Relaxed structures: Immm CsS(011) on F-43m ZnSe(110)

3 cells of CsS(011) on 4 of ZnSe(110), with [31-1] along [1-1-1]; the film is strained by +3.7% and −2.0% in the plane and −0.4% along its normal. The learned potential PET-MAD placed the film on the substrate, for up to three pairs of terminations. DFT then relaxed up to 6 Å on each side of the interface, with the rest of the substrate held and the rest of the film rigid, and the same atoms of each slab alone.

The interface (24 Cs, 24 S, 40 Se and 40 Zn atoms), relaxed in r2SCAN+rVV10:
128
Lattice="7.9828 5.6447 0 -7.9828 5.6447 0 0 0 53.76" pbc="T T F"
Se -3.995 4.356 6.95
Se -0.003 4.356 6.95
Se 3.988 4.356 6.95
Se -0.003 10.001 6.95
Zn -2 3.236 7.582
Zn 1.991 3.236 7.582
Zn -2 8.88 7.582
Zn 1.991 8.88 7.582
Zn -3.991 5.633 9.018
Zn 0.001 5.633 9.018
Zn 3.992 5.633 9.018
Zn 0.001 11.277 9.018
Se -5.988 7.052 9.12
Se -1.996 7.052 9.12
Se 1.995 7.052 9.12
Se 5.987 7.052 9.12
Zn -1.994 2.833 11.118
Zn 1.997 2.833 11.118
Se -3.991 4.252 11.074
Se 0 4.252 11.074
Se 3.992 4.252 11.074
Zn -1.994 8.478 11.118
Zn 1.997 8.478 11.118
Se 0 9.897 11.074
Zn 0 0 13.088
Se -1.996 1.411 13.088
Se 1.996 1.411 13.088
Zn -3.991 5.645 13.088
Zn 0 5.645 13.088
Zn 3.991 5.645 13.088
Se -1.996 7.056 13.088
Se 1.996 7.056 13.088
Zn -1.996 2.822 15.083
Zn 1.996 2.822 15.083
Se -3.991 4.234 15.083
Se 0 4.234 15.083
Se 3.991 4.233 15.083
Zn -1.996 8.467 15.083
Zn 1.996 8.467 15.083
Se 0 9.878 15.083
Zn 0 0 17.079
Se -1.996 1.411 17.079
Se 1.996 1.411 17.079
Zn -3.991 5.645 17.079
Zn 0 5.645 17.079
Zn 3.991 5.645 17.079
Se -1.996 7.056 17.079
Se 1.996 7.056 17.079
Zn -1.996 2.822 19.075
Zn 1.996 2.822 19.075
Se -3.991 4.234 19.075
Se 0 4.234 19.075
Se 3.991 4.233 19.075
Zn -1.996 8.467 19.075
Zn 1.996 8.467 19.075
Se 0 9.878 19.075
Zn -3.96 5.649 21.034
Zn -0.03 5.649 21.034
Zn -7.97 5.64 21.107
Zn 3.981 5.64 21.107
Se 5.988 7.034 21.066
Se -5.957 7.051 21.058
Se -1.995 7.107 21.079
Se 1.967 7.051 21.059
Se -3.98 4.097 22.956
Se -0.008 4.097 22.957
Zn 2.088 2.831 23.051
Zn 1.908 8.475 23.053
Zn -1.994 8.599 23.067
Zn -1.993 2.623 23.184
Se 3.988 4.358 23.2
Se 0.007 10.001 23.199
Zn -3.997 5.993 24.337
Zn 0.011 5.994 24.338
Se -1.993 7.044 24.916
Se 2.143 1.566 25.099
Se 1.853 7.211 25.102
Zn 0.123 0.194 25.249
Se -1.992 1.474 25.297
Zn 3.875 5.84 25.25
Cs -4.436 3.727 27.231
Cs 0.461 3.73 27.229
Cs -1.99 9.277 27.371
S -7.202 5.751 27.64
S 3.226 5.754 27.644
S -1.988 5.87 28.008
S 3.366 4.41 29.262
S 0.64 10.053 29.26
S -1.988 4.46 29.574
Cs 6 6.688 29.772
Cs -4.688 6.666 29.907
Cs 0.713 6.667 29.911
Cs -1.961 4.697 32.871
Cs 3.361 4.697 32.871
Cs 0.7 10.342 32.871
S -4.621 6.952 33.457
S 0.701 6.952 33.457
S 6.023 6.952 33.457
S -4.62 5.468 34.96
S 0.702 5.468 34.96
S 6.024 5.468 34.96
Cs 0.703 2.08 35.545
Cs -1.958 7.725 35.545
Cs 3.364 7.725 35.545
Cs -4.622 5.77 38.507
Cs 0.7 5.769 38.507
Cs 6.022 5.769 38.507
S 0.701 2.379 39.092
S -1.96 8.024 39.092
S 3.362 8.024 39.092
S 0.702 0.895 40.596
S -1.959 6.54 40.596
S 3.363 6.54 40.596
Cs -1.958 3.152 41.18
Cs 3.364 3.152 41.18
Cs 0.703 8.797 41.18
Cs 0.691 1.195 44.154
Cs -1.97 6.84 44.154
Cs 3.352 6.84 44.154
S -1.975 3.412 44.669
S 3.347 3.412 44.669
S 0.686 9.057 44.669
S -1.972 2.052 46.291
S -4.632 7.697 46.291
S 0.689 7.697 46.291
Cs -4.629 4.221 46.797
Cs 0.693 4.221 46.797
Cs -1.968 9.866 46.797

The strained slab of Immm CsS(011) alone (24 Cs and 24 S atoms), relaxed in r2SCAN+rVV10:
48
Lattice="7.9828 5.6447 0 -7.9828 5.6447 0 0 0 33.6" pbc="T T F"
Cs -4.641 3.648 7.048
Cs 0.683 3.648 7.048
Cs -1.979 9.294 7.052
S -7.302 5.834 7.528
S -1.98 5.832 7.526
S 3.341 5.834 7.528
S -1.98 4.462 9.136
S 3.341 4.463 9.137
S 0.682 10.108 9.137
Cs -4.638 6.68 9.676
Cs 0.681 6.681 9.676
Cs 6.004 6.679 9.676
Cs -1.955 4.706 12.639
Cs 3.367 4.706 12.639
Cs 0.706 10.351 12.639
S -4.614 6.961 13.225
S 0.707 6.961 13.225
S 6.029 6.961 13.225
S -4.614 5.477 14.728
S 0.708 5.477 14.728
S 6.03 5.477 14.728
Cs 0.709 2.089 15.313
Cs -1.952 7.734 15.313
Cs 3.37 7.734 15.313
Cs -4.616 5.779 18.275
Cs 0.706 5.779 18.275
Cs 6.028 5.779 18.275
S 0.707 2.389 18.86
S -1.954 8.033 18.86
S 3.368 8.033 18.86
S 0.708 0.904 20.363
S -1.953 6.549 20.363
S 3.369 6.549 20.363
Cs -1.952 3.161 20.948
Cs 3.37 3.161 20.948
Cs 0.709 8.806 20.948
Cs 0.697 1.204 23.922
Cs -1.964 6.849 23.922
Cs 3.358 6.849 23.922
S -1.968 3.421 24.437
S 3.353 3.421 24.437
S 0.692 9.066 24.437
S -1.965 2.061 26.059
S -4.626 7.706 26.059
S 0.696 7.706 26.059
Cs -4.622 4.23 26.566
Cs 0.7 4.23 26.566
Cs -1.961 9.875 26.566
